Relaxed structures from a DFT study of N on S's site beside N on S's site across the layer in free-standing monolayer 2H-MoS2

They can include metastable forms and reference structures, such as a clean host or a free molecule. Learned potentials proposed many of the starting structures, and made any amorphous part.

A slab (Mo36N2S70, charge +2), relaxed in r2SCAN+rVV10:
108
Lattice="19.0338 0 0 -9.5169 16.4837 0 0 0 19" pbc="T T F"
S 3.161 1.847 7.935
S 6.346 1.831 7.947
S 9.517 1.83 7.948
S 12.688 1.832 7.945
S 15.875 1.846 7.933
S -1.592 4.56 7.934
S 1.594 4.56 7.935
S 7.933 4.579 7.947
S 11.102 4.579 7.946
S -3.172 7.327 7.946
S 3.174 7.326 7.947
S 6.346 7.327 7.947
S 9.517 7.325 7.949
S 12.689 7.327 7.946
S -4.757 10.073 7.948
S -1.585 10.07 7.948
S 1.586 10.07 7.948
S 4.758 10.073 7.948
S 7.931 10.071 7.946
S 11.104 10.071 7.946
S -6.343 12.819 7.946
S -3.174 12.822 7.949
S 0 12.82 7.949
S 3.175 12.822 7.947
S 6.345 12.818 7.945
S -7.949 15.571 7.934
S -1.589 15.569 7.949
S 1.589 15.568 7.947
S 7.951 15.571 7.933
S 4.764 4.581 7.956
S 14.271 4.582 7.953
S 0.001 7.309 7.955
S 9.518 12.814 7.953
S -4.772 15.576 7.955
S 4.774 15.576 7.952
N 0.001 1.831 8.727
Mo 3.145 0.016 9.501
Mo 6.341 0.005 9.502
Mo 9.518 -0.002 9.5
Mo 12.694 0.005 9.499
Mo 15.889 0.015 9.498
Mo 4.763 2.741 9.502
Mo 7.931 2.747 9.501
Mo 11.104 2.747 9.5
Mo 14.274 2.741 9.499
Mo 1.623 2.767 9.501
Mo 17.412 2.768 9.499
Mo -3.169 5.499 9.5
Mo 0.001 5.462 9.501
Mo 3.169 5.499 9.502
Mo 6.35 5.497 9.502
Mo 9.518 5.493 9.501
Mo 12.686 5.497 9.5
Mo -4.758 8.241 9.5
Mo -1.588 8.236 9.501
Mo 1.589 8.235 9.501
Mo 4.76 8.24 9.501
Mo 7.93 8.242 9.501
Mo 11.104 8.242 9.5
Mo -6.345 10.989 9.501
Mo -3.171 10.989 9.501
Mo 0.001 10.986 9.501
Mo 3.172 10.989 9.501
Mo 6.346 10.988 9.5
Mo 9.518 10.984 9.5
Mo -7.924 13.736 9.5
Mo -4.764 13.737 9.501
Mo -1.587 13.737 9.501
Mo 1.589 13.737 9.5
Mo 4.766 13.737 9.499
Mo 7.925 13.737 9.499
Mo 9.518 16.441 9.5
N 0 1.831 10.272
S 4.764 4.581 11.048
S 14.271 4.581 11.046
S 0.001 7.308 11.047
S 9.517 12.815 11.046
S -4.773 15.576 11.047
S 4.774 15.576 11.045
S 3.159 1.846 11.067
S 6.347 1.831 11.057
S 9.518 1.83 11.053
S 12.689 1.831 11.053
S 15.875 1.846 11.065
S -1.592 4.559 11.066
S 1.593 4.559 11.067
S 7.934 4.579 11.056
S 11.103 4.578 11.054
S -3.173 7.326 11.055
S 3.174 7.326 11.056
S 6.347 7.327 11.056
S 9.518 7.326 11.053
S 12.689 7.327 11.054
S -4.757 10.073 11.053
S -1.585 10.07 11.054
S 1.587 10.07 11.054
S 4.759 10.074 11.053
S 7.931 10.072 11.055
S 11.104 10.071 11.055
S -6.344 12.819 11.055
S -3.174 12.822 11.054
S 0.001 12.82 11.053
S 3.176 12.823 11.052
S 6.345 12.82 11.054
S -7.949 15.571 11.067
S -1.588 15.569 11.054
S 1.591 15.568 11.052
S 7.95 15.572 11.065

A slab (Mo36N2S70, charge +2, net moment 2 μB), relaxed in r2SCAN+rVV10:
108
Lattice="19.0338 0 0 -9.5169 16.4837 0 0 0 19" pbc="T T F"
S 3.152 1.845 7.929
S 6.345 1.832 7.943
S 9.519 1.827 7.941
S 12.693 1.835 7.944
S 15.883 1.845 7.932
S -1.595 4.566 7.925
S 1.591 4.562 7.926
S 4.763 4.58 7.948
S 7.932 4.577 7.942
S 11.103 4.576 7.943
S 14.269 4.581 7.95
S -3.173 7.327 7.943
S -0.001 7.306 7.95
S 3.173 7.328 7.942
S 6.347 7.328 7.941
S 9.516 7.322 7.941
S 12.686 7.328 7.942
S -4.76 10.072 7.943
S -1.587 10.072 7.943
S 1.588 10.072 7.943
S 4.759 10.074 7.942
S 7.928 10.071 7.942
S 11.105 10.069 7.942
S -6.349 12.819 7.941
S -3.174 12.823 7.944
S 0.001 12.82 7.943
S 3.177 12.825 7.945
S 6.352 12.821 7.942
S 9.517 12.81 7.949
S -7.947 15.568 7.925
S -4.775 15.573 7.948
S -1.59 15.57 7.943
S 1.594 15.57 7.945
S 4.774 15.574 7.95
S 7.95 15.574 7.929
N -0.005 1.821 8.738
Mo 3.145 0.011 9.498
Mo 6.339 0.007 9.497
Mo 9.518 -0.002 9.498
Mo 12.698 0.009 9.5
Mo 15.885 0.011 9.501
Mo 4.751 2.738 9.497
Mo 7.935 2.744 9.497
Mo 11.101 2.744 9.499
Mo 14.285 2.739 9.5
Mo 1.622 2.78 9.498
Mo 17.411 2.79 9.501
Mo -0.002 5.458 9.498
Mo 3.171 5.496 9.497
Mo 6.348 5.498 9.497
Mo 9.517 5.491 9.498
Mo 12.685 5.499 9.499
Mo 15.857 5.497 9.499
Mo -4.758 8.24 9.498
Mo -1.587 8.238 9.498
Mo 1.587 8.238 9.497
Mo 4.758 8.242 9.497
Mo 7.933 8.24 9.498
Mo 11.099 8.239 9.498
Mo -6.344 10.99 9.499
Mo -3.175 10.989 9.498
Mo 0.001 10.987 9.498
Mo 3.176 10.99 9.498
Mo 6.344 10.99 9.499
Mo 9.518 10.98 9.499
Mo -7.931 13.734 9.5
Mo -4.768 13.735 9.498
Mo -1.585 13.738 9.498
Mo 1.587 13.738 9.498
Mo 4.772 13.736 9.5
Mo 7.932 13.741 9.5
Mo 9.525 16.424 9.501
N -0.005 1.821 10.262
S 4.763 4.581 11.045
S 14.269 4.582 11.05
S -0.001 7.306 11.046
S -4.774 15.573 11.047
S 3.153 1.845 11.066
S 6.345 1.833 11.051
S 9.517 1.827 11.055
S 12.691 1.835 11.055
S 15.883 1.845 11.07
S -1.594 4.568 11.074
S 1.592 4.563 11.069
S 7.931 4.577 11.052
S 11.102 4.576 11.054
S -3.173 7.328 11.055
S 3.173 7.328 11.052
S 6.346 7.327 11.053
S 9.516 7.322 11.055
S 12.686 7.328 11.055
S -4.759 10.073 11.054
S -1.586 10.072 11.052
S 1.587 10.071 11.052
S 4.758 10.073 11.054
S 7.928 10.07 11.055
S 11.105 10.069 11.055
S -6.347 12.819 11.057
S -3.174 12.823 11.052
S 0 12.819 11.053
S 3.176 12.824 11.053
S 6.351 12.819 11.058
S 9.518 12.809 11.051
S -7.945 15.568 11.075
S -1.59 15.57 11.052
S 1.592 15.569 11.053
S 4.773 15.573 11.051
S 7.951 15.573 11.074

A slab (Mo36N2S70, charge +1, net moment 1 μB), relaxed in r2SCAN+rVV10:
108
Lattice="19.0338 0 0 -9.5169 16.4837 0 0 0 19" pbc="T T F"
S 3.161 1.847 7.932
S 6.345 1.832 7.944
S 9.517 1.83 7.946
S 12.689 1.832 7.941
S 15.875 1.846 7.929
S -1.592 4.56 7.931
S 1.594 4.56 7.932
S 7.933 4.578 7.945
S 11.102 4.578 7.944
S -3.172 7.326 7.943
S 3.173 7.325 7.944
S 6.346 7.327 7.945
S 9.517 7.325 7.946
S 12.689 7.327 7.944
S -4.757 10.073 7.947
S -1.585 10.069 7.947
S 1.586 10.069 7.947
S 4.758 10.073 7.946
S 7.93 10.071 7.944
S 11.105 10.071 7.944
S -6.344 12.82 7.943
S -3.175 12.822 7.947
S 0 12.82 7.947
S 3.175 12.822 7.945
S 6.345 12.819 7.942
S -7.949 15.571 7.931
S -1.59 15.569 7.947
S 1.589 15.568 7.945
S 7.951 15.571 7.929
S 4.764 4.581 7.954
S 14.271 4.582 7.951
S 0.001 7.307 7.954
S 9.518 12.814 7.951
S -4.774 15.577 7.953
S 4.775 15.576 7.951
N 0.001 1.831 8.733
Mo 3.144 0.016 9.501
Mo 6.341 0.005 9.501
Mo 9.517 -0.001 9.5
Mo 12.694 0.005 9.498
Mo 15.891 0.016 9.498
Mo 4.762 2.742 9.502
Mo 7.93 2.747 9.501
Mo 11.105 2.747 9.499
Mo 14.273 2.742 9.498
Mo 1.627 2.77 9.501
Mo 17.408 2.77 9.499
Mo -3.169 5.499 9.5
Mo 0.001 5.461 9.501
Mo 3.17 5.499 9.502
Mo 6.35 5.497 9.501
Mo 9.518 5.493 9.5
Mo 12.685 5.497 9.499
Mo -4.757 8.24 9.5
Mo -1.588 8.235 9.501
Mo 1.589 8.235 9.501
Mo 4.758 8.24 9.501
Mo 7.93 8.242 9.5
Mo 11.105 8.242 9.5
Mo -6.345 10.99 9.5
Mo -3.171 10.989 9.501
Mo 0.001 10.986 9.501
Mo 3.172 10.989 9.5
Mo 6.346 10.99 9.499
Mo 9.517 10.983 9.499
Mo -7.925 13.736 9.5
Mo -4.765 13.737 9.501
Mo -1.588 13.737 9.501
Mo 1.589 13.737 9.499
Mo 4.766 13.737 9.498
Mo 7.926 13.736 9.498
Mo 9.517 16.437 9.499
N 0 1.831 10.267
S 14.271 4.581 11.047
S 0 7.307 11.049
S 9.517 12.814 11.048
S -4.774 15.576 11.049
S 4.775 15.577 11.045
S 3.16 1.846 11.071
S 6.346 1.831 11.058
S 9.518 1.83 11.053
S 12.69 1.831 11.055
S 15.874 1.846 11.068
S -1.593 4.559 11.069
S 1.593 4.56 11.071
S 4.764 4.581 11.05
S 7.934 4.578 11.056
S 11.102 4.578 11.055
S -3.173 7.325 11.057
S 3.174 7.326 11.059
S 6.346 7.327 11.056
S 9.518 7.326 11.054
S 12.689 7.327 11.055
S -4.758 10.073 11.054
S -1.585 10.069 11.055
S 1.586 10.07 11.055
S 4.758 10.074 11.054
S 7.93 10.072 11.055
S 11.104 10.072 11.055
S -6.345 12.819 11.057
S -3.175 12.822 11.055
S 0.001 12.82 11.053
S 3.176 12.823 11.053
S 6.345 12.82 11.056
S -7.95 15.571 11.069
S -1.589 15.569 11.054
S 1.591 15.569 11.053
S 7.95 15.571 11.068

A slab (Mo36N2S70), relaxed in r2SCAN+rVV10:
108
Lattice="19.0338 0 0 -9.5169 16.4837 0 0 0 19" pbc="T T F"
S 3.159 1.847 7.926
S 6.343 1.832 7.94
S 9.517 1.83 7.946
S 12.691 1.832 7.941
S 15.875 1.847 7.926
S -1.593 4.558 7.926
S 1.593 4.558 7.926
S 4.763 4.58 7.949
S 7.932 4.577 7.943
S 11.102 4.577 7.944
S 14.271 4.58 7.95
S -3.172 7.323 7.941
S 3.172 7.323 7.94
S 6.345 7.327 7.943
S 9.517 7.325 7.946
S 12.689 7.326 7.944
S -4.758 10.073 7.946
S -1.586 10.067 7.945
S 1.586 10.067 7.945
S 4.758 10.073 7.945
S 7.93 10.072 7.944
S 11.104 10.072 7.944
S -6.346 12.821 7.941
S -3.176 12.823 7.945
S 0 12.82 7.947
S 3.177 12.823 7.945
S 6.347 12.821 7.941
S 9.517 12.815 7.95
S -7.952 15.571 7.926
S -1.591 15.569 7.945
S 1.591 15.569 7.945
S 7.951 15.571 7.926
S 0 7.303 7.951
S -4.777 15.578 7.951
S 4.778 15.578 7.951
N 0 1.831 8.739
Mo 3.141 0.018 9.5
Mo 6.338 0.006 9.5
Mo 9.517 -0.001 9.5
Mo 12.696 0.006 9.5
Mo 15.894 0.018 9.5
Mo 4.76 2.742 9.5
Mo 7.928 2.746 9.5
Mo 11.106 2.746 9.5
Mo 14.274 2.742 9.5
Mo 1.631 2.773 9.5
Mo 17.403 2.773 9.5
Mo -3.169 5.497 9.5
Mo 0 5.457 9.5
Mo 3.169 5.497 9.5
Mo 6.349 5.496 9.5
Mo 9.517 5.492 9.5
Mo 12.685 5.496 9.5
Mo -4.757 8.239 9.5
Mo -1.589 8.232 9.5
Mo 1.589 8.232 9.5
Mo 4.757 8.239 9.5
Mo 7.929 8.242 9.5
Mo 11.105 8.242 9.5
Mo -6.346 10.991 9.5
Mo -3.172 10.988 9.5
Mo 0 10.984 9.5
Mo 3.172 10.988 9.5
Mo 6.346 10.991 9.5
Mo 9.517 10.983 9.5
Mo -7.926 13.737 9.5
Mo -4.767 13.738 9.5
Mo -1.589 13.737 9.5
Mo 1.589 13.737 9.5
Mo 4.768 13.738 9.5
Mo 7.926 13.737 9.5
Mo 9.517 16.432 9.5
N 0 1.831 10.261
S 0 7.303 11.049
S -4.777 15.578 11.049
S 4.778 15.578 11.049
S 3.159 1.847 11.074
S 6.343 1.832 11.059
S 9.517 1.83 11.055
S 12.691 1.832 11.06
S 15.875 1.847 11.074
S -1.593 4.558 11.074
S 1.593 4.558 11.074
S 4.762 4.58 11.05
S 7.932 4.577 11.057
S 11.102 4.577 11.057
S 14.271 4.58 11.051
S -3.172 7.323 11.06
S 3.173 7.323 11.059
S 6.345 7.326 11.057
S 9.517 7.325 11.055
S 12.689 7.326 11.057
S -4.758 10.073 11.055
S -1.586 10.067 11.055
S 1.586 10.067 11.055
S 4.758 10.073 11.055
S 7.93 10.072 11.057
S 11.104 10.072 11.057
S -6.346 12.821 11.06
S -3.176 12.823 11.055
S 0 12.82 11.054
S 3.177 12.823 11.055
S 6.346 12.821 11.06
S 9.517 12.815 11.051
S -7.951 15.572 11.074
S -1.591 15.569 11.055
S 1.591 15.569 11.055
S 7.951 15.571 11.074

A slab (Mo36N2S70), relaxed in r2SCAN+rVV10:
108
Lattice="19.0338 0 0 -9.5169 16.4837 0 0 0 19" pbc="T T F"
S 9.518 1.832 7.945
S 4.736 4.565 7.948
S 7.925 4.577 7.946
S 11.111 4.577 7.946
S 14.3 4.565 7.949
S 0.001 7.335 7.94
S 6.341 7.321 7.945
S 9.518 7.326 7.946
S 12.695 7.321 7.946
S -4.758 10.072 7.945
S -1.585 10.076 7.943
S 1.587 10.077 7.943
S 4.76 10.073 7.945
S 7.934 10.08 7.946
S 11.102 10.08 7.946
S -3.168 12.819 7.943
S 0.001 12.82 7.943
S 3.171 12.819 7.944
S 9.518 12.848 7.949
S -4.749 15.563 7.94
S -1.582 15.566 7.943
S 1.585 15.566 7.944
S 4.751 15.563 7.941
S 3.122 1.816 7.957
S 6.333 1.827 7.951
S 12.703 1.827 7.952
S 15.913 1.816 7.958
S -1.547 4.542 7.958
S 1.549 4.542 7.957
S -3.161 7.316 7.951
S 3.163 7.317 7.951
S -6.347 12.834 7.951
S 6.349 12.834 7.952
S -7.942 15.619 7.958
S 7.944 15.619 7.958
N 0.001 1.831 8.311
Mo 9.518 -0.001 9.5
Mo 0.001 0.196 9.5
Mo -1.415 2.649 9.5
Mo 1.417 2.649 9.5
Mo 4.73 2.733 9.499
Mo 7.927 2.745 9.5
Mo 11.109 2.745 9.5
Mo 14.306 2.733 9.501
Mo -3.144 5.475 9.5
Mo 0.001 5.504 9.5
Mo 3.146 5.475 9.499
Mo 6.332 5.486 9.499
Mo 9.518 5.493 9.5
Mo 12.704 5.486 9.5
Mo -4.753 8.238 9.5
Mo -1.58 8.245 9.5
Mo 1.582 8.245 9.5
Mo 4.756 8.238 9.5
Mo 7.93 8.242 9.5
Mo 11.106 8.243 9.5
Mo -6.345 10.994 9.5
Mo -3.171 10.989 9.5
Mo 0.001 10.991 9.5
Mo 3.173 10.989 9.5
Mo 6.347 10.994 9.5
Mo 9.518 11.005 9.5
Mo -4.752 13.739 9.5
Mo -1.583 13.735 9.5
Mo 1.585 13.735 9.5
Mo 4.754 13.739 9.5
Mo -7.933 13.769 9.5
Mo 7.935 13.769 9.5
Mo -6.335 16.479 9.5
Mo -3.171 16.477 9.499
Mo 3.173 16.477 9.5
Mo 6.337 16.479 9.501
N 0.001 1.831 10.69
S 3.123 1.816 11.042
S 6.333 1.827 11.048
S 12.703 1.827 11.049
S 15.913 1.816 11.043
S -1.546 4.542 11.042
S 1.549 4.542 11.042
S -3.161 7.317 11.048
S 3.163 7.317 11.048
S -6.346 12.834 11.048
S 6.348 12.833 11.049
S -7.942 15.619 11.042
S 7.944 15.619 11.043
S 9.518 1.832 11.054
S 4.736 4.565 11.05
S 7.925 4.577 11.054
S 11.11 4.577 11.054
S 14.3 4.565 11.052
S 0.001 7.336 11.059
S 6.341 7.321 11.054
S 9.518 7.326 11.054
S 12.695 7.321 11.054
S -4.758 10.073 11.054
S -1.585 10.076 11.056
S 1.587 10.076 11.056
S 4.76 10.072 11.054
S 7.933 10.079 11.054
S 11.102 10.08 11.054
S -3.168 12.819 11.056
S 0.001 12.82 11.057
S 3.17 12.819 11.056
S 9.518 12.847 11.051
S -4.749 15.563 11.059
S -1.582 15.566 11.056
S 1.584 15.566 11.056
S 4.751 15.563 11.06

A slab (Mo36N2S70), relaxed in HSE06:
108
Lattice="18.902 0 0 -9.451 16.3696 0 0 0 19" pbc="T T F"
S 3.14 1.835 7.934
S 6.3 1.819 7.948
S 12.602 1.819 7.949
S 15.762 1.835 7.934
S -1.585 4.529 7.934
S 1.585 4.529 7.934
S -3.151 7.274 7.948
S 3.151 7.274 7.948
S -6.302 12.731 7.948
S 6.302 12.731 7.949
S -7.896 15.46 7.934
S 7.896 15.46 7.934
S 9.451 1.818 7.953
S 4.731 4.55 7.957
S 7.877 4.546 7.951
S 11.025 4.546 7.951
S 14.172 4.549 7.958
S 0 7.252 7.959
S 6.301 7.276 7.951
S 9.451 7.275 7.953
S 12.601 7.276 7.951
S -4.725 10.003 7.953
S -1.575 9.998 7.953
S 1.575 9.998 7.953
S 4.725 10.004 7.953
S 7.875 10.002 7.951
S 11.027 10.002 7.951
S -3.154 12.734 7.953
S 0 12.732 7.955
S 3.155 12.735 7.953
S 9.451 12.726 7.958
S -4.745 15.471 7.959
S -1.58 15.462 7.953
S 1.58 15.462 7.953
S 4.745 15.471 7.96
N 0.001 1.818 8.753
Mo 3.118 0.018 9.5
Mo 6.295 0.006 9.5
Mo 9.451 -0.001 9.5
Mo 12.607 0.006 9.5
Mo 15.784 0.018 9.5
Mo 4.729 2.724 9.5
Mo 7.874 2.727 9.499
Mo 11.028 2.727 9.5
Mo 14.173 2.724 9.5
Mo 1.621 2.754 9.5
Mo 17.282 2.754 9.5
Mo 0 5.418 9.5
Mo -3.148 5.461 9.5
Mo 3.148 5.461 9.499
Mo 6.306 5.459 9.499
Mo 9.451 5.454 9.5
Mo 12.596 5.459 9.5
Mo -4.724 8.183 9.5
Mo -1.578 8.176 9.5
Mo 1.578 8.176 9.5
Mo 4.724 8.183 9.5
Mo 7.874 8.185 9.5
Mo 11.028 8.185 9.5
Mo -6.301 10.915 9.5
Mo -3.15 10.913 9.5
Mo 0 10.909 9.5
Mo 3.15 10.913 9.5
Mo 6.301 10.915 9.5
Mo 9.451 10.907 9.5
Mo -7.87 13.64 9.5
Mo -4.734 13.643 9.5
Mo -1.578 13.643 9.5
Mo 1.578 13.643 9.5
Mo 4.734 13.643 9.5
Mo 7.871 13.64 9.5
Mo 9.451 16.316 9.5
N 0.001 1.818 10.247
S 9.451 1.818 11.046
S 4.731 4.55 11.041
S 7.877 4.546 11.048
S 11.025 4.546 11.048
S 14.172 4.55 11.042
S 0 7.252 11.04
S 6.301 7.276 11.048
S 9.451 7.275 11.046
S 12.601 7.276 11.048
S -4.725 10.004 11.046
S -1.575 9.998 11.046
S 1.575 9.998 11.046
S 4.725 10.003 11.046
S 7.875 10.002 11.048
S 11.027 10.002 11.048
S -3.154 12.734 11.046
S 0 12.731 11.045
S 3.154 12.734 11.047
S 9.451 12.726 11.042
S -4.745 15.471 11.04
S -1.58 15.462 11.046
S 1.58 15.462 11.047
S 4.745 15.471 11.041
S 3.14 1.835 11.066
S 6.3 1.819 11.051
S 12.602 1.819 11.052
S 15.762 1.835 11.066
S -1.585 4.529 11.066
S 1.585 4.53 11.066
S -3.151 7.274 11.051
S 3.151 7.274 11.051
S -6.301 12.731 11.051
S 6.301 12.731 11.052
S -7.895 15.46 11.066
S 7.896 15.46 11.066

A slab (Mo36N2S70, charge -1, net moment 1 μB), relaxed in r2SCAN+rVV10:
108
Lattice="19.0338 0 0 -9.5169 16.4837 0 0 0 19" pbc="T T F"
S 3.119 1.839 7.94
S 6.326 1.832 7.944
S 9.518 1.831 7.946
S 12.709 1.832 7.945
S 15.916 1.839 7.942
S -1.566 4.527 7.941
S 1.567 4.527 7.94
S 4.748 4.572 7.945
S 7.927 4.575 7.945
S 11.108 4.575 7.945
S 14.287 4.572 7.946
S -3.164 7.308 7.945
S 0 7.306 7.945
S 3.164 7.308 7.944
S 6.34 7.324 7.945
S 9.517 7.325 7.946
S 12.694 7.323 7.945
S -4.758 10.072 7.946
S -1.585 10.066 7.946
S 1.586 10.066 7.946
S 4.759 10.073 7.946
S 7.93 10.078 7.945
S 11.104 10.078 7.945
S -6.355 12.836 7.945
S -3.177 12.823 7.946
S 0.001 12.82 7.946
S 3.178 12.823 7.946
S 6.356 12.836 7.945
S 9.517 12.833 7.946
S -7.965 15.61 7.941
S -4.775 15.577 7.944
S -1.591 15.57 7.946
S 1.592 15.57 7.946
S 4.776 15.577 7.945
S 7.965 15.61 7.942
N 0 1.831 8.405
Mo 3.152 0.011 9.499
Mo 6.334 0.002 9.499
Mo 9.517 -0.001 9.499
Mo 12.701 0.002 9.5
Mo 15.883 0.012 9.501
Mo 0.001 0.112 9.501
Mo -1.488 2.69 9.501
Mo 1.489 2.69 9.499
Mo 4.735 2.746 9.499
Mo 7.923 2.743 9.499
Mo 11.112 2.744 9.5
Mo 14.3 2.746 9.5
Mo -3.16 5.473 9.5
Mo 0 5.469 9.5
Mo 3.16 5.473 9.499
Mo 6.339 5.49 9.499
Mo 9.517 5.491 9.499
Mo 12.695 5.49 9.5
Mo -4.751 8.235 9.5
Mo -1.583 8.23 9.5
Mo 1.583 8.229 9.499
Mo 4.752 8.235 9.499
Mo 7.929 8.243 9.499
Mo 11.106 8.243 9.5
Mo -6.346 10.997 9.5
Mo -3.172 10.988 9.499
Mo 0 10.985 9.499
Mo 3.173 10.988 9.499
Mo 6.347 10.997 9.5
Mo 9.517 10.995 9.5
Mo -4.766 13.744 9.499
Mo -1.588 13.737 9.499
Mo 1.589 13.737 9.499
Mo 4.767 13.744 9.5
Mo -7.942 13.756 9.5
Mo 7.943 13.756 9.5
N 0.001 1.831 10.595
S 3.119 1.839 11.058
S 6.326 1.832 11.054
S 9.517 1.831 11.052
S 12.708 1.832 11.055
S 15.915 1.839 11.06
S -1.566 4.527 11.059
S 1.567 4.527 11.058
S 4.748 4.572 11.053
S 7.927 4.575 11.053
S 11.107 4.575 11.054
S 14.286 4.572 11.054
S -3.164 7.308 11.055
S 0 7.306 11.054
S 3.164 7.308 11.054
S 6.34 7.323 11.053
S 9.517 7.325 11.053
S 12.694 7.324 11.054
S -4.758 10.073 11.053
S -1.585 10.067 11.053
S 1.586 10.066 11.053
S 4.759 10.072 11.053
S 7.93 10.078 11.054
S 11.104 10.078 11.054
S -6.354 12.835 11.054
S -3.177 12.823 11.053
S 0 12.82 11.053
S 3.178 12.823 11.053
S 6.355 12.835 11.055
S 9.517 12.832 11.054
S -7.964 15.609 11.059
S -4.775 15.577 11.054
S -1.591 15.57 11.053
S 1.592 15.57 11.053
S 4.775 15.577 11.055
S 7.965 15.609 11.06

A slab (Mo36N2S70, charge -1, net moment 1 μB), relaxed in r2SCAN+rVV10:
108
Lattice="19.0338 0 0 -9.5169 16.4837 0 0 0 19" pbc="T T F"
S 6.326 1.829 7.948
S 9.518 1.831 7.946
S 12.709 1.829 7.949
S 4.737 4.566 7.946
S 7.925 4.575 7.946
S 11.111 4.575 7.946
S 14.298 4.565 7.947
S -3.16 7.31 7.949
S 0.001 7.322 7.942
S 3.162 7.31 7.948
S 6.339 7.322 7.946
S 9.518 7.326 7.946
S 12.696 7.321 7.946
S -4.758 10.073 7.946
S -1.585 10.072 7.944
S 1.587 10.072 7.944
S 4.76 10.073 7.946
S 7.932 10.081 7.946
S 11.103 10.081 7.946
S -6.352 12.838 7.949
S -3.172 12.821 7.944
S 0.001 12.82 7.943
S 3.174 12.821 7.945
S 6.354 12.838 7.949
S 9.518 12.846 7.947
S -4.761 15.569 7.942
S -1.586 15.568 7.944
S 1.588 15.568 7.945
S 4.763 15.569 7.943
S 3.113 1.824 7.951
S 15.922 1.823 7.952
S -1.549 4.53 7.952
S 1.55 4.53 7.951
S -7.954 15.623 7.952
S 7.955 15.623 7.952
N 0.001 1.831 8.302
Mo 3.169 0.002 9.5
Mo 9.518 -0.001 9.499
Mo 15.867 0.002 9.501
Mo 0.001 0.196 9.501
Mo -1.416 2.649 9.501
Mo 1.417 2.649 9.501
Mo 4.727 2.739 9.5
Mo 7.924 2.744 9.499
Mo 11.112 2.744 9.5
Mo 14.308 2.739 9.501
Mo -3.149 5.47 9.5
Mo 0.001 5.489 9.5
Mo 3.151 5.47 9.499
Mo 6.333 5.487 9.499
Mo 9.518 5.492 9.499
Mo 12.703 5.487 9.5
Mo -4.751 8.236 9.5
Mo -1.58 8.238 9.499
Mo 1.582 8.238 9.499
Mo 4.753 8.236 9.499
Mo 7.929 8.243 9.499
Mo 11.106 8.243 9.499
Mo -6.345 10.997 9.5
Mo -3.171 10.989 9.499
Mo 0.001 10.989 9.499
Mo 3.173 10.989 9.499
Mo 6.347 10.997 9.5
Mo 9.518 11.004 9.5
Mo -4.758 13.742 9.5
Mo -1.585 13.736 9.499
Mo 1.587 13.736 9.499
Mo 4.759 13.742 9.5
Mo -7.939 13.767 9.5
Mo 7.941 13.767 9.501
Mo -3.177 16.48 9.499
Mo 3.179 16.48 9.5
N 0.001 1.831 10.7
S 3.114 1.824 11.049
S 15.922 1.824 11.05
S -1.549 4.531 11.049
S 1.551 4.531 11.049
S -7.953 15.623 11.049
S 7.955 15.623 11.05
S 6.327 1.829 11.05
S 9.518 1.831 11.053
S 12.709 1.829 11.051
S 4.738 4.566 11.052
S 7.925 4.575 11.052
S 11.11 4.575 11.053
S 14.298 4.566 11.053
S -3.16 7.311 11.051
S 0.001 7.323 11.057
S 3.162 7.31 11.05
S 6.339 7.321 11.052
S 9.518 7.326 11.053
S 12.696 7.322 11.053
S -4.758 10.073 11.053
S -1.585 10.072 11.054
S 1.587 10.072 11.054
S 4.759 10.073 11.053
S 7.932 10.08 11.053
S 11.103 10.08 11.053
S -6.351 12.837 11.051
S -3.172 12.821 11.054
S 0.001 12.82 11.055
S 3.174 12.821 11.054
S 6.353 12.837 11.051
S 9.518 12.845 11.053
S -4.76 15.569 11.057
S -1.586 15.568 11.054
S 1.588 15.568 11.055
S 4.762 15.569 11.058
